Relaxed point defects in Zr2NbSi2 (C2/m)

Each is one defect in a periodic cell, named by the atoms that it adds and removes. Nearby atoms may have rearranged, and its site needn't be the most stable one. Unless it was free, the lattice is the bulk crystal's, which may come from another functional.

One Zr vacancy (Nb10Si20Zr19), relaxed in r2SCAN:
49
Lattice="5.0202 0 -8.5971 5.6292 -9.296 0.1778 -5.6292 -9.296 -0.1778" pbc="T T T"
Si 4.162 -16.717 -7.673
Si 4.458 -9.296 -7.655
Si 4.162 -1.875 -7.673
Zr 6.577 -14.831 -7.592
Si 4.271 -12.995 -7.649
Zr 6.665 -11.174 -7.582
Zr 6.665 -7.418 -7.582
Si 4.271 -5.597 -7.649
Zr 6.577 -3.761 -7.592
Zr 3.252 -14.863 -5.899
Zr 3.251 -11.122 -5.911
Zr 3.251 -7.47 -5.911
Zr 3.252 -3.729 -5.899
Zr 8.868 -9.296 -5.728
Nb -0.044 -11.128 -5.562
Nb -0.044 -7.464 -5.562
Nb 5.584 -13.002 -5.339
Nb 5.604 -9.296 -5.311
Nb 5.584 -5.59 -5.339
Si 1.478 -12.999 -4.901
Si 1.478 -5.593 -4.901
Si 1.495 -9.296 -4.849
Si 7.137 -11.161 -4.689
Si 7.137 -7.431 -4.689
Si -2.089 -11.156 -3.901
Si -2.089 -7.436 -3.901
Si 3.51 -13.021 -3.727
Si 3.523 -9.296 -3.697
Si 3.51 -5.571 -3.727
Nb -0.563 -13.01 -3.264
Nb -0.558 -9.296 -3.253
Nb -0.563 -5.582 -3.264
Nb 5.056 -11.16 -3.084
Nb 5.056 -7.432 -3.084
Zr -3.87 -9.296 -2.874
Zr 1.758 -14.906 -2.662
Zr 1.77 -11.164 -2.696
Zr 1.77 -7.428 -2.696
Zr 1.758 -3.686 -2.662
Zr -1.607 -14.851 -1.027
Si 0.725 -13.009 -0.951
Zr -1.504 -11.126 -1.011
Zr -1.504 -7.466 -1.011
Si 0.725 -5.583 -0.951
Zr -1.607 -3.741 -1.027
Si 0.687 -16.763 -0.891
Si 0.851 -9.296 -0.95
Si 0.687 -1.829 -0.891
Zr 3.948 -9.296 -0.85

One Nb vacancy (Nb9Si20Zr20), relaxed in r2SCAN:
49
Lattice="5.0202 0 -8.5971 5.6292 -9.296 0.1778 -5.6292 -9.296 -0.1778" pbc="T T T"
Zr 0.99 -9.296 -7.781
Si 4.292 -13.017 -7.658
Si 4.315 -9.296 -7.676
Si 4.292 -5.575 -7.658
Si 4.271 -16.729 -7.649
Zr 6.629 -14.866 -7.59
Zr 6.639 -11.148 -7.572
Zr 6.639 -7.444 -7.572
Zr 6.629 -3.726 -7.59
Si 4.271 -1.863 -7.649
Zr 3.274 -14.867 -5.889
Zr 3.25 -11.143 -5.936
Zr 3.25 -7.449 -5.936
Zr 3.274 -3.725 -5.889
Zr 8.945 -9.296 -5.674
Nb -0.054 -11.204 -5.531
Nb -0.054 -7.388 -5.531
Nb 5.585 -12.971 -5.327
Nb 5.587 -9.296 -5.32
Nb 5.585 -5.621 -5.327
Si 1.486 -13.041 -4.898
Si 1.427 -9.296 -4.913
Si 1.486 -5.551 -4.898
Si 7.19 -11.133 -4.648
Si 7.19 -7.459 -4.648
Si -1.932 -10.966 -3.794
Si -1.932 -7.626 -3.794
Si 3.493 -12.976 -3.713
Si 3.457 -9.296 -3.729
Si 3.493 -5.616 -3.713
Nb -0.588 -13.068 -3.273
Nb -0.588 -5.524 -3.273
Nb 5.05 -11.124 -3.09
Nb 5.05 -7.468 -3.09
Zr -3.871 -9.296 -2.842
Zr 1.807 -14.913 -2.682
Zr 1.662 -11.148 -2.734
Zr 1.662 -7.444 -2.734
Zr 1.807 -3.679 -2.682
Zr -1.639 -14.891 -1.013
Si 0.744 -13.029 -0.962
Zr -1.596 -11.195 -0.982
Zr -1.596 -7.397 -0.982
Si 0.744 -5.563 -0.962
Zr -1.639 -3.701 -1.013
Si 0.709 -16.734 -0.939
Si 0.795 -9.296 -0.935
Si 0.709 -1.858 -0.939
Zr 4 -9.296 -0.845

One Si vacancy (Nb10Si19Zr20), relaxed in r2SCAN:
49
Lattice="5.0202 0 -8.5971 5.6292 -9.296 0.1778 -5.6292 -9.296 -0.1778" pbc="T T T"
Si 4.246 -16.716 -7.654
Si 4.305 -12.963 -7.653
Zr 0.835 -9.296 -7.748
Si 4.305 -5.629 -7.653
Si 4.246 -1.876 -7.654
Zr 6.618 -14.878 -7.588
Zr 6.839 -11.239 -7.604
Zr 6.839 -7.353 -7.604
Zr 6.618 -3.714 -7.588
Zr 3.252 -14.863 -5.909
Zr 3.221 -11.14 -5.918
Zr 3.221 -7.452 -5.918
Zr 3.252 -3.729 -5.909
Zr 8.892 -9.296 -5.727
Nb -0.063 -11.156 -5.496
Nb 5.562 -9.296 -5.499
Nb -0.063 -7.436 -5.496
Nb 5.586 -13.008 -5.341
Nb 5.586 -5.584 -5.341
Si 1.491 -13.008 -4.876
Si 1.468 -9.296 -4.86
Si 1.491 -5.584 -4.876
Si 7.109 -11.122 -4.729
Si 7.109 -7.47 -4.729
Si -2.118 -11.137 -3.878
Si -2.118 -7.455 -3.878
Si 3.538 -9.296 -3.79
Si 3.519 -13.012 -3.715
Si 3.519 -5.58 -3.715
Nb -0.575 -13 -3.246
Nb -0.564 -9.296 -3.174
Nb -0.575 -5.592 -3.246
Nb 5.059 -11.144 -3.118
Nb 5.059 -7.448 -3.118
Zr -3.893 -9.296 -2.881
Zr 1.754 -14.887 -2.695
Zr 1.775 -11.124 -2.659
Zr 1.775 -7.468 -2.659
Zr 1.754 -3.705 -2.695
Si 0.706 -16.732 -0.959
Zr -1.618 -14.846 -1.019
Si 0.747 -13.014 -0.951
Zr -1.627 -11.112 -0.979
Zr -1.627 -7.481 -0.979
Si 0.747 -5.578 -0.951
Zr -1.618 -3.746 -1.019
Si 0.706 -1.86 -0.959
Zr 4.043 -9.296 -0.86
Si 0.798 -9.296 -0.761
